Relaxed surfaces of VBiO4 (I41/a)

Miller indices refer to the conventional cell with roughly a = 5.1 Å, c = 11.6 Å. A slab's termination, or an adsorbate's site, needn't be the most stable one. Unless it was free, the lattice is the bulk crystal's, which may come from another functional.

A (001) slab (4 Bi, 16 O and 4 V atoms), relaxed in r2SCAN+rVV10:
24
Lattice="5.1069 0 0 0 5.1069 0 0 0 25.0661" pbc="T T F"
O 3.296 2.688 7.338
O 1.811 4.972 7.338
Bi 0 1.277 8.304
V 2.553 3.83 8.278
O 1.227 2.997 9.175
O 3.879 4.663 9.175
O 1.226 0.501 10.092
O 3.881 2.052 10.092
V 2.553 1.277 10.974
Bi 0 3.83 10.99
O 3.215 0.059 11.926
O 1.892 2.495 11.926
O 0.661 0.059 13.14
O 4.446 2.495 13.14
V 0 1.277 14.092
Bi 2.553 3.83 14.076
O 3.779 0.501 14.975
O 1.327 2.052 14.975
O 3.781 2.997 15.891
O 1.326 4.663 15.891
Bi 2.553 1.277 16.762
V 0 3.83 16.788
O 0.742 2.688 17.728
O 4.365 4.972 17.728

A (101) slab (6 Bi, 24 O and 6 V atoms), relaxed in r2SCAN+rVV10:
36
Lattice="5.1069 0 0 -2.5534 6.3214 0 0 0 27.4072" pbc="T T F"
O -0.501 2.014 7.23
Bi 1.233 0.186 7.475
O 3.198 4.353 7.639
O 0.535 5.427 8.138
V 3.685 2.867 8.304
O 2.225 1.867 8.617
O 0.177 0.271 9.331
V 1.292 5.573 9.64
O -0.589 3.055 9.827
O 1.924 4.154 10.386
Bi 1.202 1.964 10.692
O 0.118 6.197 10.67
Bi -1.297 4.542 12.015
O -0.08 0.271 12.066
O 3.166 2.267 12.37
O 0.563 3.273 12.79
V 3.799 0.859 13.095
O -0.103 6.085 13.414
O 2.656 4.628 13.993
V 1.308 3.532 14.312
O 4.544 1.118 14.617
O 1.941 2.125 15.037
O 0.08 4.121 15.341
Bi -1.257 6.17 15.392
Bi 3.905 2.427 16.715
O 2.436 4.516 16.737
O 3.183 0.237 17.022
O 0.589 1.337 17.58
V 1.261 5.14 17.767
O -0.177 4.12 18.076
O 2.882 2.524 18.79
V 1.422 1.524 19.103
O 2.018 5.285 19.269
O 1.909 0.038 19.769
Bi -1.233 4.205 19.932
O 0.501 2.377 20.177

A (114) slab (10 Bi, 40 O and 10 V atoms), relaxed in r2SCAN+rVV10:
60
Lattice="7.2222 0 0 3.6111 9.2521 0 0 0 27.9019" pbc="T T F"
O 6.882 8.075 7.453
V 6.371 7.956 8.957
Bi 9.888 8.124 9.046
O 3.183 1.678 9.106
O 5.837 6.351 9.193
O 4.868 8.982 9.242
O 6.013 1.069 9.428
O 2.694 5.799 9.611
Bi 1.124 1.833 9.947
O 4.939 3.622 9.937
O 7.871 8.19 9.934
V 4.594 1.972 10.013
Bi 6.097 5.17 11.058
V 2.607 5.258 11.18
O 10.315 8.162 11.199
O 2.179 3.571 11.297
O 4.177 1.455 11.589
O 5.912 7.574 11.723
O 1.373 0.862 11.901
O 6.695 2.819 11.859
O 8.562 6.131 11.886
O 4.168 5.488 12.014
V 4.53 8.443 12.18
Bi 8.114 8.418 12.285
V 6.313 2.401 13.43
Bi 2.674 2.513 13.382
O 5.95 0.717 13.51
O 6.661 5.372 13.589
O 4.174 7.974 13.755
O 4.857 3.331 13.851
O 3.048 0.05 14.147
O 2.365 4.693 14.051
O 7.783 2.652 14.313
O 8.495 7.307 14.392
Bi 4.548 5.511 14.52
V 8.131 5.623 14.472
Bi 9.942 8.858 15.617
V 6.303 8.833 15.722
O 3.054 2.536 15.888
O 5.883 1.894 16.016
O 7.75 5.205 16.043
O 5.85 7.162 16.001
O 1.31 0.45 16.179
O 3.045 6.569 16.313
O 5.043 4.454 16.605
V 4.616 2.766 16.722
O 7.741 9.114 16.703
Bi 1.125 2.854 16.844
V 2.628 6.052 17.889
O 2.283 4.402 17.965
Bi 6.098 6.191 17.955
O 10.185 9.086 17.968
O 4.528 2.225 18.291
O 8.432 6.955 18.474
O 1.385 1.673 18.709
O 5.965 8.294 18.66
O 4.04 6.346 18.796
V 0.851 0.068 18.945
Bi 8.167 9.153 18.856
O 3.952 9.201 20.449

A (112) slab (8 Bi, 32 O and 8 V atoms), relaxed in r2SCAN+rVV10:
48
Lattice="6.8176 0 0 0 7.2222 0 0 0 27.1013" pbc="T T F"
O 1.437 0.727 7.453
O 4.543 0.471 8.223
O 6.583 5.85 8.376
O 4.038 4.865 8.727
V 1.694 0.944 9
Bi 4.977 2.5 8.975
V 5.087 6.247 8.969
Bi 1.727 4.651 9.083
O 2.778 2.345 9.16
O 0.176 1.451 9.733
O 2.167 6.627 9.82
O 6.643 4.146 10.413
O 5.124 6.661 10.68
O 4.702 2.295 11.176
O 2.6 4.187 11.156
O 2.193 1.341 11.782
V 3.173 2.724 11.933
Bi 6.65 0.907 11.997
Bi 3.26 6.315 12.022
V 6.608 4.53 12.064
O 0.783 5.921 12.249
O 5.036 4.9 12.709
O 0.314 3.076 12.857
O 4.66 0.561 13.507
O 3.238 3.05 13.594
O 0.766 0.535 14.244
O 2.861 5.934 14.392
O 0.296 4.913 14.852
V 1.289 6.303 15.037
Bi 1.247 2.704 15.104
Bi 4.637 4.519 15.079
V 4.724 0.887 15.168
O 5.704 2.27 15.319
O 3.195 1.316 15.925
O 5.297 6.646 15.945
O 2.774 4.172 16.421
O 1.254 6.687 16.688
O 5.73 4.206 17.281
O 0.904 2.16 17.368
O 5.119 1.266 17.942
Bi 6.17 6.183 18.018
Bi 2.92 1.112 18.126
V 6.203 2.667 18.101
V 2.81 4.586 18.132
O 3.859 5.968 18.375
O 1.315 4.983 18.726
O 3.354 3.14 18.878
O 6.461 2.884 19.649
